Relaxed surfaces of MnAsNi6 (Fm-3m)

Miller indices refer to the conventional cell with roughly a = 7.1 Å. A slab's termination, or an adsorbate's site, needn't be the most stable one. Unless it was free, the lattice is the bulk crystal's, which may come from another functional.

A (111) slab (3 As, 3 Mn and 18 Ni atoms, net moment 21.9 μB), relaxed in r2SCAN with the first 8 atoms held:
24
Lattice="5.0247 0 0 -2.5124 4.3515 0 0 0 24.5367" pbc="T T F"
Ni 1.256 0.725 11.243
Ni 3.769 0.725 11.243
Mn 0 2.901 11.243
Ni 2.512 2.901 11.243
As 0 0 13.294
Ni 2.512 0 13.294
Ni -1.256 2.176 13.294
Ni 1.256 2.176 13.294
Mn 0 0 6.963
Ni 2.512 0.009 7.229
Ni 1.264 2.171 7.229
Ni 3.761 2.171 7.229
Ni 0 1.434 9.189
As 2.512 1.451 9.232
Ni -1.271 3.635 9.189
Ni 1.271 3.635 9.189
Ni 0 1.457 15.346
Mn 2.512 1.451 15.347
Ni -1.251 3.623 15.346
Ni 1.251 3.623 15.346
Ni 1.245 0.719 17.35
Ni 3.78 0.719 17.35
Ni 2.512 2.914 17.35
As 0 2.901 17.422

A (100) slab (3 As, 3 Mn and 18 Ni atoms, net moment 21.6 μB), relaxed in r2SCAN with the first 8 atoms held:
24
Lattice="5.0247 0 0 0 5.0247 0 0 0 23.1626" pbc="T T F"
Ni 1.256 1.256 10.693
Ni 3.769 1.256 10.693
Ni 1.256 3.769 10.693
Ni 3.769 3.769 10.693
As 0 0 12.47
Ni 2.512 0 12.47
Ni 0 2.512 12.47
Mn 2.512 2.512 12.47
Ni 1.254 1.254 7.23
Ni 3.771 1.254 7.23
Ni 1.254 3.771 7.23
Ni 3.771 3.771 7.23
Mn 0 0 8.898
Ni 2.512 0 8.929
Ni 0 2.512 8.929
As 2.512 2.512 8.901
Ni 1.252 1.252 14.244
Ni 3.773 1.252 14.244
Ni 1.252 3.773 14.244
Ni 3.773 3.773 14.244
Ni 2.512 0 15.936
Ni 0 2.512 15.936
As 2.512 2.512 16
Mn 0 0 16.093

A (311) slab (5 As, 5 Mn and 30 Ni atoms, net moment 36.1 μB), relaxed in r2SCAN with the first 16 atoms held:
40
Lattice="5.0247 0 0 -2.5124 8.3326 0 0 0 23.9215" pbc="T T F"
Ni 0 0.758 10.354
Mn 2.512 0.758 10.354
Ni -1.256 4.924 10.354
Ni 1.256 4.924 10.354
As 0 3.03 11.425
Ni 2.512 3.03 11.425
Ni -1.256 7.196 11.425
Ni 1.256 7.196 11.425
Ni 1.256 1.136 12.496
Ni 3.769 1.136 12.496
Ni 0 5.303 12.496
Mn 2.512 5.303 12.496
Ni 1.256 3.409 13.568
Ni 3.769 3.409 13.568
As 0 7.575 13.568
Ni 2.512 7.575 13.568
Ni 0 2.164 7.276
As 2.512 2.227 7.282
Ni -1.248 6.431 7.325
Ni 1.248 6.431 7.325
Mn 0 4.513 8.108
Ni 1.275 0.371 8.22
Ni 3.75 0.371 8.22
Ni 2.512 4.475 8.158
Ni 1.243 2.664 9.315
Ni 3.781 2.664 9.315
Ni 0 6.806 9.316
As 2.512 6.835 9.32
Mn 0 1.506 14.63
Ni 2.512 1.474 14.587
Ni -1.227 5.688 14.61
Ni 1.227 5.688 14.61
Ni 0 3.814 15.728
Ni -1.264 7.955 15.731
Ni 1.264 7.955 15.731
As 2.512 3.803 15.798
Ni 1.275 1.896 16.624
Ni 3.75 1.896 16.624
Ni 2.512 6.032 16.58
Mn 0 6.135 16.845

A (221) slab (9 As, 9 Mn and 54 Ni atoms, net moment 66 μB), relaxed in r2SCAN with the first 32 atoms held:
72
Lattice="5.0247 0 0 0 15.0742 0 0 0 24.3469" pbc="T T F"
Ni 0 5.862 10.101
Mn 2.512 5.862 10.101
As 0 13.399 10.101
Ni 2.512 13.399 10.101
Ni 1.256 0.419 10.693
Ni 3.769 0.419 10.693
Ni 1.256 7.956 10.693
Ni 3.769 7.956 10.693
Ni 0 2.512 11.285
As 2.512 2.512 11.285
Mn 0 10.049 11.285
Ni 2.512 10.049 11.285
Ni 1.256 4.606 11.877
Ni 3.769 4.606 11.877
Ni 1.256 12.143 11.877
Ni 3.769 12.143 11.877
As 0 6.7 12.47
Ni 2.512 6.7 12.47
Ni 0 14.237 12.47
Mn 2.512 14.237 12.47
Ni 1.256 1.256 13.062
Ni 3.769 1.256 13.062
Ni 1.256 8.793 13.062
Ni 3.769 8.793 13.062
Mn 0 3.35 13.654
Ni 2.512 3.35 13.654
Ni 0 10.887 13.654
As 2.512 10.887 13.654
Ni 1.256 5.443 14.246
Ni 3.769 5.443 14.246
Ni 1.256 12.981 14.246
Ni 3.769 12.981 14.246
Ni 1.269 3.035 7.288
Ni 3.756 3.035 7.288
Ni 1.244 10.5 7.319
Ni 3.781 10.5 7.319
Mn 2.512 12.609 7.578
As 0 5.079 7.721
Ni 2.512 5.04 7.798
Ni 0 12.551 7.817
Ni 1.239 7.093 8.346
Ni 3.786 7.093 8.346
Ni 1.256 14.621 8.371
Ni 3.769 14.621 8.371
Mn 0 1.626 8.845
As 2.512 9.076 8.772
Ni 2.512 1.632 8.853
Ni 0 9.176 8.943
Ni 1.246 3.754 9.543
Ni 3.779 3.754 9.543
Ni 1.278 11.308 9.533
Ni 3.747 11.308 9.533
As 0 0.022 14.738
Ni 0 7.52 14.785
Mn 2.512 7.547 14.832
Ni 2.512 0.047 14.856
Ni 1.245 9.642 15.45
Ni 3.78 9.642 15.45
Ni 1.28 2.163 15.478
Ni 3.745 2.163 15.478
Ni 0 4.218 15.998
As 2.512 4.201 16.042
Ni 2.512 11.713 15.953
Mn 0 11.699 16.185
Ni 1.279 13.81 16.531
Ni 3.746 13.81 16.531
Ni 1.257 6.27 16.558
Ni 3.768 6.27 16.558
Ni 0 0.734 16.944
As 0 8.279 17.067
Ni 2.512 8.375 17.11
Mn 2.512 0.828 17.281

A (221) slab (9 As, 9 Mn and 54 Ni atoms, net moment 65.8 μB), relaxed in r2SCAN with the first 28 atoms held:
72
Lattice="5.0247 0 0 0 15.0742 0 0 0 24.9391" pbc="T T F"
Ni 1.256 7.118 10.693
Ni 3.769 7.118 10.693
Ni 1.256 14.655 10.693
Ni 3.769 14.655 10.693
Mn 0 1.675 11.285
Ni 2.512 1.675 11.285
Ni 0 9.212 11.285
As 2.512 9.212 11.285
Ni 1.256 3.769 11.877
Ni 3.769 3.769 11.877
Ni 1.256 11.306 11.877
Ni 3.769 11.306 11.877
Ni 0 5.862 12.47
Mn 2.512 5.862 12.47
As 0 13.399 12.47
Ni 2.512 13.399 12.47
Ni 1.256 0.419 13.062
Ni 3.769 0.419 13.062
Ni 1.256 7.956 13.062
Ni 3.769 7.956 13.062
Ni 0 2.512 13.654
As 2.512 2.512 13.654
Mn 0 10.049 13.654
Ni 2.512 10.049 13.654
Ni 1.256 4.606 14.246
Ni 3.769 4.606 14.246
Ni 1.256 12.143 14.246
Ni 3.769 12.143 14.246
Ni 1.241 2.137 7.312
Ni 3.784 2.137 7.312
Mn 2.512 4.253 7.579
Ni 0 4.186 7.839
Ni 2.512 11.697 7.828
As 0 11.757 7.87
Ni 1.246 6.244 8.418
Ni 3.779 6.244 8.418
Ni 1.246 13.784 8.361
Ni 3.779 13.784 8.361
Mn 0 8.384 8.745
As 2.512 0.719 8.766
Ni 0 0.788 8.934
Ni 2.512 8.346 8.968
Ni 1.279 2.918 9.531
Ni 3.745 2.918 9.531
Ni 1.249 10.431 9.494
Ni 3.775 10.431 9.494
As 0 4.988 10.142
Ni 2.512 4.999 10.098
Mn 2.512 12.544 10.103
Ni 0 12.565 10.15
As 0 6.707 14.744
Ni 0 14.235 14.84
Mn 2.512 14.234 14.827
Ni 2.512 6.739 14.874
Ni 1.243 1.258 15.394
Ni 3.782 1.258 15.394
Ni 1.283 8.866 15.475
Ni 3.742 8.866 15.475
Ni 0 10.907 15.995
As 2.512 10.915 16.048
Mn 0 3.389 16.093
Ni 2.512 3.357 16.07
Ni 1.285 5.443 16.574
Ni 3.739 5.443 16.574
Ni 1.251 12.965 16.566
Ni 3.774 12.965 16.566
Ni 0 7.447 16.937
Ni 2.512 15.033 17.132
As 0 14.962 17.216
Mn 2.512 7.554 17.287
Ni 1.262 1.96 17.641
Ni 3.763 1.96 17.641

A (211) slab (8 As, 8 Mn and 48 Ni atoms, net moment 58 μB), relaxed in r2SCAN with the first 20 atoms held:
64
Lattice="5.0247 0 0 0 12.308 0 0 0 25.8841" pbc="T T F"
Ni 1.256 4.103 11.492
Ni 3.769 4.103 11.492
Ni 1.256 10.257 11.492
Ni 3.769 10.257 11.492
Ni 0 2.051 12.217
As 2.512 2.051 12.217
Ni 0 8.205 12.217
Mn 2.512 8.205 12.217
Ni 1.256 0 12.942
Ni 3.769 0 12.942
Ni 1.256 6.154 12.942
Ni 3.769 6.154 12.942
Mn 0 4.103 13.667
Ni 2.512 4.103 13.667
As 0 10.257 13.667
Ni 2.512 10.257 13.667
Ni 1.256 2.051 14.393
Ni 3.769 2.051 14.393
Ni 1.256 8.205 14.393
Ni 3.769 8.205 14.393
Ni 1.218 4.034 7.311
Ni 3.807 4.034 7.311
Mn 0 8.142 7.788
As 0 1.972 7.861
Ni 2.512 2.029 7.936
Ni 2.512 8.231 8.083
Ni 1.258 0.011 8.628
Ni 3.767 0.011 8.628
Ni 1.268 6.156 8.554
Ni 3.757 6.156 8.554
As 2.512 10.315 9.2
Mn 2.512 4.127 9.334
Ni 0 10.238 9.284
Ni 0 4.13 9.373
Ni 1.249 2.057 10.042
Ni 3.776 2.057 10.042
Ni 1.227 8.197 10.069
Ni 3.798 8.197 10.069
As 0 6.162 10.728
Ni 2.512 0.002 10.776
Ni 2.512 6.163 10.776
Mn 0 12.294 10.761
Ni 0 6.168 15.091
As 2.512 6.161 15.089
Ni 0 12.306 15.111
Mn 2.512 12.306 15.128
Ni 1.261 4.093 15.849
Ni 3.764 4.093 15.849
Ni 1.242 10.247 15.814
Ni 3.783 10.247 15.814
As 0 2.012 16.506
Ni 2.512 2.082 16.543
Ni 2.512 8.251 16.627
Mn 0 8.206 16.685
Ni 1.28 6.158 17.177
Ni 3.745 6.158 17.177
Ni 1.274 0.028 17.289
Ni 3.751 0.028 17.289
Ni 0 4.188 17.942
As 2.512 10.334 17.883
Ni 0 10.398 17.902
Mn 2.512 4.241 18.178
Ni 1.264 2.175 18.544
Ni 3.761 2.175 18.544

A (211) slab (8 As, 8 Mn and 48 Ni atoms, net moment 58.1 μB), relaxed in r2SCAN with the first 24 atoms held:
64
Lattice="5.0247 0 0 0 12.308 0 0 0 25.1589" pbc="T T F"
Mn 0 0 10.766
Ni 2.512 0 10.766
As 0 6.154 10.766
Ni 2.512 6.154 10.766
Ni 1.256 4.103 11.492
Ni 3.769 4.103 11.492
Ni 1.256 10.257 11.492
Ni 3.769 10.257 11.492
Ni 0 2.051 12.217
As 2.512 2.051 12.217
Ni 0 8.205 12.217
Mn 2.512 8.205 12.217
Ni 1.256 0 12.942
Ni 3.769 0 12.942
Ni 1.256 6.154 12.942
Ni 3.769 6.154 12.942
Mn 0 4.103 13.667
Ni 2.512 4.103 13.667
As 0 10.257 13.667
Ni 2.512 10.257 13.667
Ni 1.256 2.051 14.393
Ni 3.769 2.051 14.393
Ni 1.256 8.205 14.393
Ni 3.769 8.205 14.393
Ni 1.218 4.028 7.315
Ni 3.806 4.028 7.315
Ni 1.246 10.142 7.344
Ni 3.779 10.142 7.344
Mn 0 8.057 7.682
As 0 1.969 7.866
Ni 2.512 2.02 7.932
Ni 2.512 8.131 7.933
Ni 1.244 0.011 8.574
Ni 3.781 0.011 8.574
Ni 1.258 6.117 8.586
Ni 3.766 6.117 8.586
Mn 2.512 4.103 9.338
Ni 0 10.226 9.342
Ni 0 4.095 9.377
As 2.512 10.316 9.37
Ni 1.252 2.044 10.045
Ni 3.773 2.044 10.045
Ni 1.244 8.186 10.018
Ni 3.78 8.186 10.018
Ni 0 0.007 15.092
Mn 2.512 0.003 15.109
Ni 0 6.168 15.099
As 2.512 6.167 15.106
Ni 1.28 4.087 15.804
Ni 3.745 4.087 15.804
Ni 1.243 10.234 15.817
Ni 3.781 10.234 15.817
Ni 2.512 2.066 16.581
Ni 2.512 8.214 16.62
As 0 2.034 16.686
Mn 0 8.186 16.694
Ni 1.256 0.036 17.217
Ni 3.769 0.036 17.217
Ni 1.27 6.121 17.215
Ni 3.754 6.121 17.215
Ni 0 4.111 17.801
As 2.512 10.346 17.882
Ni 0 10.396 17.895
Mn 2.512 4.134 18.078
